Relaxed point defects in ZnCdTeSe (R3m)

Each is one defect in a periodic cell, named by the atoms that it adds and removes. Nearby atoms may have rearranged, and its site needn't be the most stable one. Unless it was free, the lattice is the bulk crystal's, which may come from another functional.

Cd in place of one Se atom (Cd13Se11Te12Zn12, charge -2), loosely relaxed in r2SCAN+rVV10:
48
Lattice="-8.5545 2.4695 -7.1312 -2.1386 -8.6432 -7.1312 -10.6932 1.2347 7.1312" pbc="T T T"
Cd -10.739 -3.816 -10.97
Te -8.344 -4.816 -10.021
Te -12.821 -4.961 -9.535
Zn -17.18 -4.906 -7.375
Cd -10.483 -6.054 -7.308
Zn -8.323 -4.793 -7.281
Zn -10.663 -1.23 -7.126
Se -17.039 -2.424 -6.708
Se -15.184 -6.188 -6.523
Se -6.266 -6.153 -6.46
Zn -12.852 -4.958 -6.522
Se -8.462 -2.339 -6.454
Se -10.675 1.245 -6.451
Se -12.822 -2.372 -6.444
Cd -11.317 -6.55 -4.768
Cd -16.923 -2.36 -4.124
Cd -15.055 -6.17 -3.882
Cd -4.24 -2.453 -3.891
Cd -6.418 -6.27 -3.778
Cd -12.684 -2.452 -3.804
Cd -8.644 -2.424 -3.771
Cd -6.526 1.249 -3.834
Cd -14.88 1.344 -3.806
Cd -10.601 1.29 -3.804
Te -8.85 -7.233 -2.884
Te -10.689 -4.059 -2.884
Te -14.929 -3.675 -2.702
Te -6.403 -3.695 -2.731
Te -17.068 0.022 -2.699
Te -2.167 -3.775 -2.636
Te -12.788 0.022 -2.638
Te -4.348 0.003 -2.638
Te -8.568 0.024 -2.407
Zn -10.707 -3.773 -0.247
Zn -14.892 -3.744 -0.056
Zn -6.286 -3.63 -0.1
Zn -17.097 0.079 -0.054
Zn -12.873 -0.021 -0.011
Zn -4.257 0.031 0
Se -12.793 -4.982 0.632
Se -10.816 -1.409 0.604
Se -14.99 -1.254 0.609
Zn -8.583 -0.013 0.601
Se -17.122 2.516 0.636
Se -6.324 -1.272 0.683
Cd -10.736 -1.31 3.244
Te -10.786 1.181 4.474
Zn -10.699 1.222 7.109

Cd in place of one Se atom (Cd13Se11Te12Zn12, charge -4), loosely relaxed in r2SCAN+rVV10:
48
Lattice="-8.5545 2.4695 -7.1312 -2.1386 -8.6432 -7.1312 -10.6932 1.2347 7.1312" pbc="T T T"
Cd -10.756 -3.801 -10.963
Te -8.479 -4.893 -9.834
Te -13.022 -4.84 -9.73
Cd -10.676 -6.17 -7.954
Zn -17.075 -4.954 -7.278
Zn -10.696 -1.184 -7.133
Se -6.281 -6.206 -6.603
Zn -12.691 -5.053 -6.554
Se -17.03 -2.422 -6.623
Se -8.513 -2.332 -6.595
Zn -8.722 -5.035 -6.485
Se -12.797 -2.397 -6.451
Se -10.679 1.243 -6.424
Cd -10.724 -6.191 -5.077
Cd -6.587 -6.221 -3.99
Cd -8.69 -2.586 -3.979
Cd -17.103 -2.455 -4.034
Cd -4.29 -2.487 -3.876
Cd -14.891 -6.233 -3.8
Cd -12.673 -2.474 -3.804
Cd -6.515 1.228 -3.83
Cd -14.879 1.376 -3.807
Cd -10.57 1.305 -3.746
Te -8.814 -7.251 -2.729
Te -10.693 -4.019 -2.727
Te -14.959 -3.668 -2.724
Te -6.443 -3.718 -2.694
Te -2.138 -3.721 -2.657
Te -17.065 0.002 -2.722
Te -4.284 -0.005 -2.657
Te -8.556 -0.202 -2.593
Te -12.795 0.015 -2.615
Zn -14.891 -3.77 -0.078
Zn -10.7 -3.668 -0.147
Zn -17.129 0.106 -0.076
Zn -6.283 -3.637 -0.029
Zn -12.887 -0.029 0.029
Zn -4.236 -0.028 -0.002
Se -12.789 -4.966 0.648
Se -15.03 -1.27 0.615
Zn -8.585 0.178 0.607
Se -10.818 -1.321 0.69
Se -6.333 -1.249 0.678
Se -12.966 2.407 0.693
Se -17.102 2.519 0.651
Cd -10.703 -1.135 3.328
Te -10.508 1.345 4.447
Zn -10.729 1.205 7.028

Cd in place of one Se atom (Cd13Se11Te12Zn12, charge -1, atomic moments summing to 0.5 μB), loosely relaxed in r2SCAN+rVV10:
48
Lattice="-8.5545 2.4695 -7.1312 -2.1386 -8.6432 -7.1312 -10.6932 1.2347 7.1312" pbc="T T T"
Cd -10.784 -3.767 -11.005
Te -8.497 -4.905 -9.866
Te -12.842 -4.96 -9.577
Cd -10.546 -6.088 -7.464
Zn -17.154 -4.917 -7.337
Zn -8.233 -4.747 -7.187
Zn -10.688 -1.215 -7.146
Zn -12.821 -4.879 -6.623
Se -17.087 -2.464 -6.6
Se -15.103 -6.158 -6.527
Se -10.655 1.259 -6.493
Se -6.293 -6.16 -6.442
Se -8.484 -2.361 -6.439
Se -12.833 -2.35 -6.43
Cd -11.147 -6.445 -4.817
Cd -17.022 -2.417 -3.995
Cd -15.038 -6.18 -3.891
Cd -4.262 -2.466 -3.872
Cd -6.504 1.187 -3.87
Cd -6.465 -6.253 -3.757
Cd -12.716 -2.453 -3.787
Cd -8.653 -2.474 -3.754
Cd -14.894 1.32 -3.787
Cd -10.614 1.28 -3.846
Te -8.858 -7.258 -2.857
Te -10.714 -4.053 -2.856
Te -14.957 -3.691 -2.69
Te -6.412 -3.702 -2.676
Te -17.091 0.008 -2.686
Te -2.157 -3.758 -2.644
Te -12.783 0.025 -2.635
Te -4.328 0.001 -2.641
Te -8.573 0.003 -2.45
Zn -10.692 -3.766 -0.207
Zn -14.909 -3.703 -0.058
Zn -17.083 0.062 -0.054
Zn -6.35 -3.67 -0.04
Zn -12.822 0.003 -0.013
Zn -4.264 0.002 -0.011
Zn -8.496 -0.022 0.5
Se -12.811 -4.967 0.615
Se -10.746 -1.365 0.599
Se -14.965 -1.229 0.623
Se -17.129 2.508 0.617
Se -6.312 -1.298 0.702
Cd -10.73 -1.292 3.235
Te -10.705 1.228 4.368
Zn -10.688 1.243 7.033

Cd in place of one Se atom (Cd13Se11Te12Zn12, charge -3, atomic moments summing to 0.6 μB), loosely relaxed in r2SCAN+rVV10:
48
Lattice="-8.5545 2.4695 -7.1312 -2.1386 -8.6432 -7.1312 -10.6932 1.2347 7.1312" pbc="T T T"
Cd -10.724 -3.784 -11.005
Te -12.913 -4.887 -9.675
Te -8.533 -4.927 -9.738
Cd -10.668 -6.163 -7.839
Zn -17.13 -4.925 -7.303
Zn -10.697 -1.204 -7.143
Se -17.076 -2.447 -6.578
Se -15.131 -6.207 -6.483
Se -6.256 -6.209 -6.531
Zn -12.764 -5.021 -6.538
Zn -8.634 -4.985 -6.452
Se -12.823 -2.396 -6.454
Se -8.499 -2.308 -6.523
Se -10.664 1.245 -6.481
Cd -10.711 -6.192 -5.075
Cd -17.134 -2.481 -3.963
Cd -6.505 -6.251 -3.903
Cd -8.66 -2.511 -3.892
Cd -4.289 -2.478 -3.867
Cd -6.497 1.249 -3.875
Cd -14.923 -6.231 -3.84
Cd -12.704 -2.46 -3.807
Cd -14.894 1.335 -3.806
Cd -10.576 1.3 -3.822
Te -8.813 -7.257 -2.793
Te -10.691 -4.004 -2.789
Te -14.964 -3.683 -2.714
Te -6.441 -3.726 -2.683
Te -2.139 -3.729 -2.664
Te -17.089 -0.004 -2.714
Te -4.301 0.008 -2.662
Te -12.777 0.028 -2.64
Te -8.547 -0.093 -2.543
Zn -10.699 -3.718 -0.168
Zn -14.894 -3.753 -0.068
Zn -17.108 0.091 -0.069
Zn -6.33 -3.656 -0.021
Zn -12.873 -0.018 0
Zn -4.246 -0.022 -0.007
Se -12.786 -4.976 0.616
Se -10.811 -1.35 0.645
Se -15.005 -1.259 0.619
Zn -8.59 0.097 0.606
Se -17.12 2.527 0.614
Se -6.34 -1.265 0.678
Cd -10.717 -1.163 3.289
Te -10.508 1.341 4.357
Zn -10.719 1.22 6.964

Cd in place of one Te atom (Cd13Se12Te11Zn12, charge +2), loosely relaxed in r2SCAN+rVV10:
48
Lattice="-8.5545 2.4695 -7.1312 -2.1386 -8.6432 -7.1312 -10.6932 1.2347 7.1312" pbc="T T T"
Cd -10.702 -3.402 -11.237
Te -12.575 -4.942 -9.791
Cd -9.522 -5.504 -9.49
Zn -17.042 -4.864 -7.234
Zn -12.824 -4.873 -7.113
Zn -15.047 -1.284 -7.083
Zn -10.734 -1.248 -7.148
Zn -8.417 -4.862 -6.646
Se -6.359 -6.17 -6.49
Se -14.912 -6.13 -6.507
Se -10.568 -6.107 -6.532
Se -12.857 -2.451 -6.479
Se -8.521 -2.423 -6.488
Se -10.674 1.244 -6.547
Se -17.188 -2.523 -6.332
Cd -6.153 1.058 -4.114
Cd -14.827 -6.076 -3.868
Cd -10.744 1.207 -3.939
Cd -6.269 -6.178 -3.837
Cd -10.424 -6.008 -3.787
Cd -13.068 -2.477 -3.847
Cd -4.296 -2.491 -3.846
Cd -8.485 -2.339 -3.835
Cd -15.093 1.039 -3.845
Cd -17.961 -2.961 -3.655
Te -8.408 -7.536 -2.726
Te -15.32 -3.626 -2.735
Te -10.739 -3.503 -2.72
Te -17.21 -0.348 -2.726
Te -8.428 0.229 -2.659
Te -6.448 -3.724 -2.603
Te -2.043 -3.606 -2.645
Te -12.825 0.004 -2.645
Te -4.149 0.019 -2.645
Zn -14.937 -3.628 -0.15
Zn -10.581 -3.687 -0.099
Zn -17.014 -0.025 -0.139
Zn -12.756 0.041 -0.014
Zn -8.488 -0.03 0.017
Zn -4.307 -0.025 -0.016
Se -12.799 -4.907 0.476
Se -17.073 2.473 0.472
Se -14.909 -1.213 0.649
Se -10.629 -1.205 0.624
Se -6.405 -1.269 0.653
Cd -10.522 -1.145 3.269
Te -10.525 1.348 4.39
Zn -10.687 1.243 7.012

Cd in place of one Te atom (Cd13Se12Te11Zn12, charge +4), relaxed in r2SCAN+rVV10:
48
Lattice="-8.5545 2.4695 -7.1312 -2.1386 -8.6432 -7.1312 -10.6932 1.2347 7.1312" pbc="T T T"
Cd -11.1 -3.496 -11.217
Te -12.69 -5.067 -9.738
Cd -8.539 -2.688 -9.028
Zn -17.036 -4.981 -7.177
Zn -12.797 -4.894 -7.116
Zn -10.838 -1.22 -7.002
Se -14.911 -6.175 -6.562
Se -17.14 -2.487 -6.642
Se -10.663 -6.169 -6.462
Se -6.399 -6.245 -6.466
Zn -8.516 -5.048 -6.474
Se -12.894 -2.487 -6.459
Se -10.715 1.222 -6.507
Se -8.528 -2.519 -6.37
Cd -16.829 -2.285 -4.134
Cd -14.894 -6.265 -3.981
Cd -4.524 -2.479 -3.973
Cd -6.284 0.888 -3.999
Cd -14.716 1.252 -4.047
Cd -10.82 1.121 -3.916
Cd -6.355 -6.414 -3.81
Cd -10.613 -6.115 -3.825
Cd -13.083 -2.634 -3.833
Cd -8.559 -2.294 -3.497
Te -8.587 -7.529 -2.661
Te -6.467 -3.876 -2.726
Te -10.782 -3.638 -2.692
Te -4.163 -0.091 -2.657
Te -17.064 0.072 -2.684
Te -15.27 -3.866 -2.636
Te -2.183 -3.631 -2.619
Te -12.867 -0.152 -2.644
Te -8.519 0.283 -2.613
Zn -10.698 -3.652 -0.086
Zn -6.405 -3.741 -0.124
Zn -14.992 -3.696 -0.035
Zn -4.317 -0.058 -0.035
Zn -16.954 0.046 0.035
Zn -12.758 0.03 -0.034
Zn -8.525 0.002 0.015
Zn -0.042 -0.019 -0.004
Se -12.831 -4.923 0.543
Se -6.425 -1.289 0.527
Se -14.909 -1.256 0.59
Se -10.66 -1.221 0.615
Se -17.096 2.495 0.598
Cd -10.693 -1.042 3.203
Te -10.646 1.321 4.518

Cd in place of one Te atom (Cd13Se12Te11Zn12, charge -2), relaxed in r2SCAN+rVV10:
48
Lattice="-8.5545 2.4695 -7.1312 -2.1386 -8.6432 -7.1312 -10.6932 1.2347 7.1312" pbc="T T T"
Cd -8.042 -6.983 -11.257
Cd -10.065 -3.487 -11.259
Te -12.369 -4.82 -9.74
Cd -8.897 -5.141 -9.342
Zn -17.103 -4.986 -7.248
Zn -12.791 -4.969 -7.112
Zn -10.668 -1.224 -7.119
Zn -8.613 -4.98 -6.917
Se -17.126 -2.48 -6.735
Se -14.963 -6.175 -6.462
Se -12.859 -2.46 -6.478
Se -6.37 -6.21 -6.356
Se -8.56 -2.417 -6.361
Se -10.689 1.235 -6.406
Se -10.791 -6.23 -6.192
Cd -17.993 -2.986 -4.268
Cd -4.339 -2.51 -3.915
Cd -14.946 -6.139 -3.782
Cd -13.118 -2.494 -3.841
Cd -15.133 0.989 -3.838
Cd -6.118 -6.309 -3.742
Cd -8.521 -2.148 -3.748
Cd -10.568 1.308 -3.749
Cd -10.517 -6.08 -3.576
Te -15.406 -3.606 -2.805
Te -17.244 -0.428 -2.8
Te -8.391 -7.592 -2.736
Te -6.502 -3.754 -2.711
Te -10.764 -3.48 -2.743
Te -12.779 0.026 -2.667
Te -2.191 -3.658 -2.626
Te -4.26 -0.077 -2.624
Te -8.218 0.338 -2.616
Zn -15.061 -3.71 -0.183
Zn -17.16 -0.073 -0.174
Zn -10.734 -3.675 -0.126
Zn -6.384 -3.681 -0.089
Zn -12.822 0.008 -0.024
Zn -4.255 0.014 0.013
Zn -0.026 -0.019 -0.037
Zn -8.566 0.056 0.012
Se -12.922 -4.898 0.431
Se -17.12 2.371 0.435
Se -14.981 -1.243 0.584
Se -6.424 -1.255 0.656
Se -10.695 -1.227 0.664
Cd -10.65 -1.233 3.343
Te -10.643 1.26 4.482

Cd in place of one Te atom (Cd13Se12Te11Zn12, charge +1, atomic moments summing to 0.5 μB), loosely relaxed in r2SCAN+rVV10:
48
Lattice="-8.5545 2.4695 -7.1312 -2.1386 -8.6432 -7.1312 -10.6932 1.2347 7.1312" pbc="T T T"
Cd -10.637 -3.467 -11.273
Te -12.518 -4.951 -9.754
Cd -9.428 -5.323 -9.302
Zn -17.047 -4.902 -7.268
Zn -12.794 -4.935 -7.053
Zn -15.012 -1.262 -7.127
Zn -10.692 -1.263 -7.145
Zn -8.487 -4.881 -6.878
Se -14.93 -6.155 -6.491
Se -6.371 -6.179 -6.457
Se -12.846 -2.465 -6.488
Se -10.691 1.227 -6.532
Se -17.153 -2.513 -6.445
Se -8.523 -2.413 -6.423
Se -10.684 -6.175 -6.319
Cd -6.14 1.556 -4.11
Cd -13.049 -2.486 -3.855
Cd -4.303 -2.461 -3.868
Cd -15.12 1 -3.866
Cd -10.676 1.188 -3.902
Cd -6.223 -6.218 -3.821
Cd -14.876 -6.142 -3.837
Cd -17.917 -3.013 -3.822
Cd -8.438 -2.256 -3.783
Cd -10.457 -6.037 -3.656
Te -8.388 -7.573 -2.742
Te -15.302 -3.647 -2.746
Te -2.07 -3.644 -2.665
Te -10.704 -3.478 -2.727
Te -17.227 -0.41 -2.736
Te -12.818 0.009 -2.659
Te -4.281 0.055 -2.688
Te -6.429 -3.747 -2.631
Te -8.327 0.303 -2.647
Zn -14.992 -3.665 -0.139
Zn -10.599 -3.675 -0.121
Zn -17.071 -0.05 -0.122
Zn -12.768 0.025 -0.022
Zn -8.524 0.027 0.027
Zn -4.293 -0.001 -0.043
Se -12.811 -4.92 0.435
Se -17.073 2.448 0.449
Se -6.416 -1.259 0.638
Se -14.926 -1.23 0.625
Se -10.641 -1.217 0.628
Cd -10.53 -1.195 3.273
Te -10.571 1.283 4.419
Zn -10.693 1.201 7.02

Cd in place of one Te atom (Cd13Se12Te11Zn12, charge +3, atomic moments summing to 0.5 μB), relaxed in r2SCAN+rVV10:
48
Lattice="-8.5545 2.4695 -7.1312 -2.1386 -8.6432 -7.1312 -10.6932 1.2347 7.1312" pbc="T T T"
Cd -10.749 -3.681 -11.109
Te -12.696 -4.993 -9.763
Cd -8.566 -3.263 -9.178
Zn -17.053 -4.952 -7.204
Zn -12.804 -4.897 -7.131
Zn -10.79 -1.198 -7.074
Zn -8.524 -5.005 -6.592
Se -17.146 -2.481 -6.58
Se -14.925 -6.152 -6.538
Se -10.662 -6.158 -6.469
Se -6.402 -6.202 -6.479
Se -12.871 -2.465 -6.481
Se -8.539 -2.477 -6.461
Se -10.707 1.253 -6.513
Cd -17.118 -2.465 -4.017
Cd -6.323 0.948 -3.997
Cd -14.902 1.172 -3.959
Cd -14.907 -6.202 -3.941
Cd -13.04 -2.554 -3.857
Cd -4.406 -2.509 -3.886
Cd -10.824 1.194 -3.913
Cd -6.337 -6.293 -3.825
Cd -10.581 -6.109 -3.82
Cd -8.579 -2.308 -3.671
Te -8.532 -7.511 -2.685
Te -6.492 -3.791 -2.691
Te -10.772 -3.625 -2.699
Te -4.198 -0.031 -2.65
Te -15.203 -3.787 -2.629
Te -2.13 -3.672 -2.622
Te -12.868 -0.085 -2.638
Te -17.153 -0.001 -2.645
Te -8.545 0.242 -2.633
Zn -10.688 -3.652 -0.088
Zn -6.419 -3.726 -0.074
Zn -12.858 -7.391 -0.037
Zn -14.978 -3.664 -0.009
Zn -16.99 0.031 0.018
Zn -12.762 0.037 -0.021
Zn -8.524 -0.002 0.005
Zn -4.321 -0.03 -0.022
Se -12.816 -4.908 0.581
Se -6.428 -1.27 0.579
Se -14.914 -1.225 0.641
Se -10.66 -1.214 0.628
Se -17.095 2.508 0.588
Cd -10.697 -1.084 3.236
Te -10.634 1.327 4.485

Cd in place of one Te atom (Cd13Se12Te11Zn12, charge -1, atomic moments summing to 0.5 μB), loosely relaxed in r2SCAN+rVV10:
48
Lattice="-8.5545 2.4695 -7.1312 -2.1386 -8.6432 -7.1312 -10.6932 1.2347 7.1312" pbc="T T T"
Cd -10.172 -3.608 -11.279
Te -12.39 -4.878 -9.747
Cd -9.006 -5.209 -9.286
Zn -17.075 -4.948 -7.279
Zn -12.766 -4.981 -7.086
Zn -10.666 -1.253 -7.147
Zn -8.576 -4.953 -6.891
Se -17.13 -2.48 -6.645
Se -14.952 -6.167 -6.481
Se -12.854 -2.471 -6.49
Se -10.702 1.222 -6.463
Se -6.351 -6.205 -6.359
Se -8.542 -2.399 -6.359
Se -10.77 -6.22 -6.17
Cd -6.058 1.633 -4.158
Cd -17.951 -2.971 -4.129
Cd -13.111 -2.5 -3.857
Cd -4.297 -2.487 -3.876
Cd -15.139 1 -3.855
Cd -14.928 -6.142 -3.814
Cd -10.634 1.269 -3.81
Cd -6.109 -6.272 -3.743
Cd -8.484 -2.154 -3.742
Cd -10.508 -6.069 -3.551
Te -15.384 -3.633 -2.778
Te -17.248 -0.412 -2.78
Te -8.374 -7.578 -2.749
Te -6.472 -3.737 -2.688
Te -2.142 -3.722 -2.667
Te -10.744 -3.466 -2.746
Te -12.809 0.013 -2.667
Te -4.294 -0.003 -2.668
Te -8.277 0.357 -2.621
Zn -15.052 -3.692 -0.144
Zn -10.689 -3.663 -0.143
Zn -6.399 -3.685 -0.071
Zn -17.14 -0.072 -0.148
Zn -12.814 0.012 -0.022
Zn -4.271 0.026 -0.016
Zn -8.561 0.08 0.036
Se -12.879 -4.897 0.412
Se -17.103 2.408 0.405
Se -14.97 -1.236 0.611
Se -6.427 -1.242 0.645
Se -10.681 -1.218 0.651
Cd -10.633 -1.223 3.319
Te -10.643 1.258 4.465
Zn -10.735 1.214 7.063

Zn in place of one Se atom (Cd12Se11Te12Zn13, charge +2), relaxed in r2SCAN+rVV10:
48
Lattice="-8.5545 2.4695 -7.1312 -2.1386 -8.6432 -7.1312 -10.6932 1.2347 7.1312" pbc="T T T"
Cd -10.623 -3.618 -10.957
Te -12.673 -5.01 -9.583
Te -8.674 -5.016 -9.431
Zn -10.573 -6.111 -7.501
Zn -17.274 -4.888 -7.281
Zn -13.526 -4.56 -7.176
Zn -14.99 -1.245 -7.083
Zn -10.672 -1.206 -7.149
Zn -7.804 -4.506 -7.019
Se -15.187 -6.158 -6.483
Se -17.165 -2.501 -6.46
Se -10.659 1.257 -6.485
Se -12.873 -2.38 -6.38
Se -6.216 -6.19 -6.292
Se -8.471 -2.286 -6.295
Cd -10.633 -6.146 -4.777
Cd -10.742 1.206 -3.866
Cd -14.904 -6.204 -3.831
Cd -17.205 -2.533 -3.821
Cd -4.327 -2.494 -3.828
Cd -6.3 1.244 -3.834
Cd -12.864 -2.532 -3.724
Cd -15.041 1.232 -3.723
Cd -6.37 -6.262 -3.623
Cd -8.611 -2.397 -3.627
Te -8.755 -7.301 -2.825
Te -10.703 -3.943 -2.825
Te -15.066 -3.74 -2.599
Te -6.438 -3.72 -2.566
Te -2.139 -3.651 -2.611
Te -17.184 -0.079 -2.596
Te -12.85 -0.012 -2.643
Te -4.224 -0.022 -2.61
Te -8.533 0.163 -2.468
Zn -10.735 -3.868 -0.152
Zn -8.571 -0.779 -0.053
Zn -12.841 -0.011 -0.05
Zn -14.859 -3.685 0.013
Zn -4.247 0.01 -0.015
Zn -17.04 0.091 0.017
Se -10.785 -1.428 0.647
Se -12.809 -5.005 0.675
Se -14.941 -1.217 0.681
Se -17.166 2.527 0.67
Se -6.359 -1.312 0.751
Cd -10.687 -1.176 3.301
Te -10.462 1.363 4.27
Zn -10.693 1.246 6.954

Zn in place of one Se atom (Cd12Se11Te12Zn13, charge -2), loosely relaxed in r2SCAN+rVV10:
48
Lattice="-8.5545 2.4695 -7.1312 -2.1386 -8.6432 -7.1312 -10.6932 1.2347 7.1312" pbc="T T T"
Cd -10.774 -3.816 -10.979
Te -8.409 -4.846 -9.983
Te -12.862 -4.946 -9.559
Zn -17.142 -4.91 -7.337
Zn -8.405 -4.852 -7.28
Zn -10.651 -1.227 -7.114
Zn -10.462 -5.927 -6.985
Se -17.046 -2.426 -6.67
Zn -12.746 -4.96 -6.636
Se -15.11 -6.169 -6.523
Se -6.287 -6.147 -6.477
Se -8.465 -2.35 -6.451
Se -12.817 -2.37 -6.447
Se -10.657 1.25 -6.438
Cd -11.291 -6.647 -4.689
Cd -16.982 -2.375 -4.074
Cd -15.075 -6.151 -3.891
Cd -4.251 -2.463 -3.881
Cd -6.441 -6.252 -3.802
Cd -12.686 -2.468 -3.812
Cd -8.662 -2.425 -3.77
Cd -6.537 1.226 -3.827
Cd -14.882 1.333 -3.804
Cd -10.617 1.295 -3.789
Te -10.698 -4.074 -2.879
Te -8.844 -7.249 -2.85
Te -14.943 -3.667 -2.702
Te -6.422 -3.692 -2.713
Te -17.078 0.028 -2.689
Te -2.172 -3.782 -2.63
Te -12.794 0.003 -2.638
Te -4.347 0 -2.636
Te -8.585 0.019 -2.407
Zn -10.693 -3.74 -0.239
Zn -14.91 -3.727 -0.06
Zn -6.293 -3.625 -0.078
Zn -12.826 -7.401 -0.016
Zn -12.838 -0.008 -0.011
Zn -4.236 0.033 0.005
Zn -17.102 0.077 -0.042
Zn -8.481 0.133 0.468
Se -12.797 -4.956 0.626
Se -10.757 -1.353 0.591
Se -14.973 -1.237 0.615
Se -17.115 2.52 0.643
Se -6.31 -1.252 0.688
Cd -10.747 -1.332 3.225
Te -10.835 1.159 4.477

Zn in place of one Se atom (Cd12Se11Te12Zn13, charge -4), loosely relaxed in r2SCAN+rVV10:
48
Lattice="-8.5545 2.4695 -7.1312 -2.1386 -8.6432 -7.1312 -10.6932 1.2347 7.1312" pbc="T T T"
Cd -10.75 -3.801 -10.944
Te -8.51 -4.904 -9.763
Te -12.994 -4.856 -9.702
Zn -10.659 -6.174 -7.745
Zn -17.075 -4.946 -7.265
Zn -10.701 -1.198 -7.126
Zn -12.648 -5.09 -6.722
Zn -8.738 -5.039 -6.662
Se -6.3 -6.193 -6.569
Se -17.037 -2.422 -6.593
Se -8.519 -2.351 -6.558
Se -12.798 -2.424 -6.455
Se -15.082 -6.222 -6.443
Se -10.68 1.24 -6.416
Cd -10.702 -6.168 -5.074
Cd -17.148 -2.473 -3.995
Cd -6.553 -6.229 -3.946
Cd -8.682 -2.535 -3.932
Cd -4.294 -2.48 -3.858
Cd -14.889 -6.223 -3.802
Cd -12.682 -2.484 -3.81
Cd -6.52 1.242 -3.806
Cd -14.895 1.377 -3.802
Cd -10.576 1.304 -3.738
Te -8.809 -7.249 -2.726
Te -10.688 -4.005 -2.725
Te -14.969 -3.664 -2.708
Te -6.445 -3.713 -2.675
Te -2.134 -3.715 -2.651
Te -17.072 0.002 -2.7
Te -8.562 -0.158 -2.556
Te -12.806 0.012 -2.625
Te -4.282 0.007 -2.648
Zn -14.899 -3.764 -0.059
Zn -10.694 -3.66 -0.136
Zn -6.283 -3.63 -0.007
Zn -12.875 -0.019 0.023
Zn -4.244 -0.019 0.011
Zn -17.136 0.097 -0.049
Zn -8.586 0.23 0.468
Se -15.021 -1.262 0.631
Se -12.791 -4.964 0.664
Se -10.801 -1.303 0.691
Se -6.348 -1.231 0.683
Se -17.108 2.52 0.671
Cd -10.698 -1.129 3.331
Te -10.501 1.355 4.445
Zn -10.729 1.209 7.032

Zn in place of one Se atom (Cd12Se11Te12Zn13, charge -3, atomic moments summing to 0.6 μB), loosely relaxed in r2SCAN+rVV10:
48
Lattice="-8.5545 2.4695 -7.1312 -2.1386 -8.6432 -7.1312 -10.6932 1.2347 7.1312" pbc="T T T"
Cd -10.72 -3.775 -10.977
Te -8.549 -4.931 -9.696
Te -12.893 -4.899 -9.649
Zn -10.663 -6.16 -7.586
Zn -17.131 -4.924 -7.287
Zn -10.687 -1.22 -7.128
Zn -12.717 -5.049 -6.692
Zn -8.672 -4.994 -6.67
Se -17.075 -2.45 -6.562
Se -15.108 -6.196 -6.488
Se -6.285 -6.189 -6.506
Se -12.819 -2.416 -6.455
Se -8.5 -2.336 -6.488
Se -10.671 1.247 -6.475
Cd -10.698 -6.178 -5.02
Cd -6.474 -6.254 -3.868
Cd -17.172 -2.499 -3.942
Cd -4.292 -2.477 -3.853
Cd -14.92 -6.217 -3.845
Cd -12.72 -2.467 -3.809
Cd -8.652 -2.455 -3.844
Cd -14.909 1.33 -3.806
Cd -10.586 1.305 -3.813
Cd -6.49 1.258 -3.847
Te -8.801 -7.262 -2.789
Te -10.688 -3.984 -2.787
Te -14.977 -3.678 -2.7
Te -6.443 -3.718 -2.67
Te -2.132 -3.716 -2.652
Te -17.089 -0.011 -2.693
Te -4.29 0.014 -2.654
Te -12.788 0.026 -2.644
Te -8.552 -0.039 -2.507
Zn -10.694 -3.723 -0.15
Zn -14.905 -3.751 -0.053
Zn -6.32 -3.645 -0.011
Zn -12.861 -0.011 -0.001
Zn -4.262 -0.004 0.001
Zn -17.112 0.075 -0.046
Zn -8.599 0.155 0.466
Se -12.791 -4.975 0.637
Se -14.995 -1.255 0.633
Se -10.793 -1.339 0.646
Se -17.126 2.522 0.635
Se -6.36 -1.246 0.68
Cd -10.702 -1.163 3.289
Te -10.512 1.344 4.362
Zn -10.718 1.224 6.974

Zn in place of one Te atom (Cd12Se12Te11Zn13, charge +2), loosely relaxed in r2SCAN+rVV10:
48
Lattice="-8.5545 2.4695 -7.1312 -2.1386 -8.6432 -7.1312 -10.6932 1.2347 7.1312" pbc="T T T"
Cd -10.059 -4.144 -10.988
Te -12.503 -4.924 -9.83
Zn -8.601 -2.815 -9.118
Zn -17.039 -4.92 -7.193
Zn -12.792 -4.925 -7.202
Zn -10.885 -1.156 -7.184
Zn -8.523 -5.059 -6.616
Se -8.542 -2.569 -6.616
Se -10.659 -6.209 -6.472
Se -6.395 -6.234 -6.481
Se -14.9 -6.147 -6.511
Se -12.905 -2.483 -6.492
Se -10.706 1.245 -6.512
Se -17.18 -2.51 -6.444
Cd -14.94 1.179 -3.964
Cd -14.856 -6.053 -3.876
Cd -17.843 -2.909 -3.851
Cd -13.113 -2.508 -3.867
Cd -4.404 -2.43 -3.879
Cd -6.346 1.228 -3.94
Cd -10.833 1.262 -3.889
Cd -6.193 -6.275 -3.829
Cd -10.557 -6.165 -3.804
Cd -8.603 -2.363 -3.676
Te -8.431 -7.498 -2.69
Te -6.478 -3.777 -2.676
Te -2.181 -3.83 -2.684
Te -15.356 -3.621 -2.672
Te -10.839 -3.647 -2.725
Te -17.113 -0.173 -2.686
Te -4.215 0.055 -2.687
Te -8.542 0.2 -2.683
Te -12.869 -0.046 -2.633
Zn -12.845 -7.357 -0.064
Zn -14.954 -3.712 -0.054
Zn -10.703 -3.732 -0.089
Zn -4.302 -0.051 -0.059
Zn -16.919 0.065 -0.06
Zn -6.486 -3.766 -0.021
Zn -12.755 0.032 0.005
Zn -8.541 -0.042 -0.023
Se -10.662 -1.255 0.649
Se -6.426 -1.286 0.568
Se -14.899 -1.242 0.65
Se -17.084 2.51 0.59
Se -12.816 -4.941 0.676
Cd -10.696 -1.194 3.302
Te -10.642 1.27 4.459
